Relaxed structures: GaSb/In0.25Ga0.75Sb on In0.25Ga0.75Sb(001)

Each layer is strained to the substrate's lattice, and an alloy is one quasirandom cell.

Bulk GaSb, strained in its (001) plane (GaSb), relaxed in r2SCAN+rVV10:
{"group": "I-4m2", "cell": {"a": 4.394, "c": 6.012}, "sites": [["Ga", "2a", 0, 0, 0], ["Sb", "2d", 0, 0.5, 0.75]]}

A superlattice of the two layers (41 Ga, 7 In and 48 Sb atoms), relaxed in r2SCAN:
96
Lattice="8.7879 0 0 0 8.7879 0 0 0 36.6814" pbc="T T T"
Ga 4.426 0.006 0.761
Ga 8.752 0.005 0.751
Ga 4.429 4.39 0.811
Ga 8.753 4.39 0.757
Sb 2.193 0.006 2.224
Sb 2.186 4.39 2.242
Sb 6.592 0.003 2.297
Sb 6.604 4.393 2.317
Ga 2.193 2.194 3.748
Ga 2.193 6.595 3.739
Ga 6.596 2.194 3.797
Ga 6.596 6.596 3.793
Sb 0.012 2.195 5.275
Sb 4.383 2.197 5.268
Sb 0.013 6.594 5.27
Sb 4.382 6.592 5.264
Ga 0.008 -0.001 6.769
Ga 4.388 0 6.768
Ga 0.007 4.395 6.77
Ga 4.388 4.395 6.768
Sb 2.196 0 8.27
Sb 6.595 0 8.261
Sb 2.197 4.395 8.275
Sb 6.593 4.395 8.267
Ga 2.195 2.193 9.767
Ga 6.596 2.193 9.767
Ga 2.195 6.595 9.767
Ga 6.596 6.595 9.768
Sb 0.005 2.195 11.276
Sb 4.392 2.185 11.259
Sb 0.005 6.593 11.276
Sb 4.392 6.603 11.258
Ga 4.389 4.395 12.728
Ga 0.008 0 12.785
Ga 4.389 0 12.781
Ga 0.009 4.395 12.777
Sb 6.568 4.395 14.229
Sb 6.59 0 14.273
Sb 2.225 4.396 14.263
Sb 2.201 8.787 14.305
Ga 6.573 2.217 15.742
Ga 6.574 6.571 15.745
Ga 2.221 2.216 15.79
Ga 2.221 6.572 15.796
Sb 8.766 2.283 17.219
Sb 8.764 6.506 17.227
Sb 4.424 2.199 17.303
Sb 4.427 6.588 17.31
Ga 4.448 0.004 18.815
In 8.745 0.004 18.82
Ga 4.434 4.39 18.818
Ga 8.74 4.39 18.806
Sb 2.189 4.392 20.229
Sb 2.295 0.002 20.312
Sb 6.589 4.383 20.404
Sb 6.506 0.011 20.488
Ga 6.571 6.572 21.939
In 2.207 2.22 21.968
Ga 6.57 2.216 21.987
In 2.206 6.568 21.964
Sb 8.678 6.59 23.533
Sb 4.473 2.209 23.596
Sb 8.7 2.196 23.571
Sb 4.496 6.577 23.557
Ga 4.438 4.411 25.062
Ga 8.733 4.41 25.056
Ga 4.44 8.769 25.064
Ga 8.735 8.769 25.059
Sb 2.204 4.474 26.485
Sb 2.194 8.701 26.505
Sb 6.589 0 26.632
Sb 6.574 4.395 26.61
In 2.215 2.205 28.118
Ga 6.572 2.212 28.113
Ga 2.217 6.573 28.095
Ga 6.578 6.577 28.109
Sb 8.779 6.512 29.573
Sb 4.414 6.591 29.649
Sb 4.5 2.193 29.739
Sb 8.682 2.282 29.666
Ga 4.446 4.416 31.198
Ga 8.725 4.423 31.195
Ga 4.465 8.763 31.208
In 8.736 8.764 31.221
Sb 2.191 4.398 32.595
Sb 2.302 8.787 32.693
Sb 6.584 4.422 32.806
Sb 6.504 8.765 32.901
In 2.213 2.228 34.337
Ga 6.567 2.222 34.345
In 2.213 6.563 34.343
Ga 6.566 6.568 34.393
Sb 8.697 2.201 35.924
Sb 8.706 6.589 35.943
Sb 4.48 2.224 35.968
Sb 4.469 6.566 35.988
